Relaxed structures: R-3m Sb2Te2Se(0001) on R-3m Sr2NI(0001)

2 cells of Sb2Te2Se(0001) on 2 of Sr2NI(0001), with [1-210] along [11-20]; the film is strained by −4.7% and −4.7% in the plane and +5.2% along its normal. The learned potential PET-MAD placed the film on the substrate, for up to three pairs of terminations. DFT then relaxed up to 6 Å on each side of the interface, with the rest of the substrate held and the rest of the film rigid, and the same atoms of each slab alone.

The interface (6 I, 6 N, 12 Sb, 6 Se, 12 Sr and 12 Te atoms), relaxed in r2SCAN+rVV10:
54
Lattice="-2.0014 3.4665 0 -6.0041 -3.4665 0 0 0 69.12" pbc="T T F"
I -2.035 1.138 7.037
Sr -0.059 -0.034 9.396
Sr -3.959 0.024 9.467
N -5.987 -1.145 10.736
N -2.022 -1.164 10.779
Sr -6.017 1.146 12.05
Sr -1.988 1.163 12.076
I -4.003 0 14.59
I 0 0 14.59
Sr -6.004 -1.155 17.131
Sr -2.001 -1.155 17.131
N -4.003 -2.311 18.446
N -2.001 1.156 18.446
Sr -4.003 0 19.76
Sr 0 0 19.76
I -6.004 -1.155 22.302
I -2.001 -1.155 22.302
Sr -3.997 -2.301 24.849
Sr -2.023 1.151 24.827
N -6 -3.456 26.126
N -4.029 -0.006 26.16
Sr -6.057 -1.179 27.432
Sr -1.962 -1.121 27.495
I -1.993 1.179 29.859
Te -4.423 -0.159 33.294
Te -0.4 -0.151 33.342
Sb -6.406 -1.307 35.142
Sb -2.409 -1.309 35.109
Se -4.412 -2.467 37.032
Se -2.423 0.994 36.989
Sb -4.423 -0.162 38.895
Sb -0.42 -0.162 38.895
Te -6.423 -1.316 40.717
Te -2.42 -1.316 40.717
Te -4.423 -2.475 43.974
Te -2.422 0.991 43.974
Sb -4.421 -0.166 45.794
Sb -0.419 -0.166 45.794
Se -6.424 -1.318 47.677
Se -2.421 -1.318 47.677
Sb -4.423 -2.473 49.56
Sb -2.422 0.993 49.56
Te -4.422 -0.16 51.382
Te -0.419 -0.16 51.382
Te -6.424 -1.32 54.639
Te -2.422 -1.32 54.639
Sb -4.421 -2.477 56.459
Sb -2.42 0.989 56.459
Se -4.427 -0.166 58.353
Se -0.424 -0.166 58.353
Sb -6.429 -1.32 60.251
Sb -2.426 -1.32 60.251
Te -4.426 -2.474 62.063
Te -2.424 0.992 62.063

The strained slab of R-3m Sb2Te2Se(0001) alone (12 Sb, 6 Se and 12 Te atoms), relaxed in r2SCAN+rVV10:
30
Lattice="-2.0014 3.4665 0 -6.0041 -3.4665 0 0 0 43.2" pbc="T T F"
Te -0.417 -0.151 7.215
Te -4.421 -0.15 7.216
Sb -6.421 -1.307 9.027
Sb -2.418 -1.303 9.027
Se -4.419 -2.464 10.925
Se -2.418 1.006 10.925
Sb -4.423 -0.156 12.817
Sb -0.42 -0.156 12.817
Te -6.423 -1.31 14.639
Te -2.42 -1.31 14.639
Te -4.423 -2.469 17.896
Te -2.422 0.997 17.896
Sb -4.421 -0.16 19.716
Sb -0.418 -0.16 19.716
Se -6.423 -1.312 21.599
Se -2.421 -1.312 21.599
Sb -4.423 -2.467 23.482
Sb -2.421 0.999 23.482
Te -4.421 -0.154 25.304
Te -0.419 -0.154 25.304
Te -6.424 -1.314 28.561
Te -2.421 -1.314 28.561
Sb -4.421 -2.471 30.381
Sb -2.42 0.996 30.381
Se -4.427 -0.159 32.275
Se -0.424 -0.159 32.275
Sb -6.428 -1.314 34.172
Sb -2.426 -1.314 34.172
Te -4.425 -2.468 35.985
Te -2.424 0.998 35.985
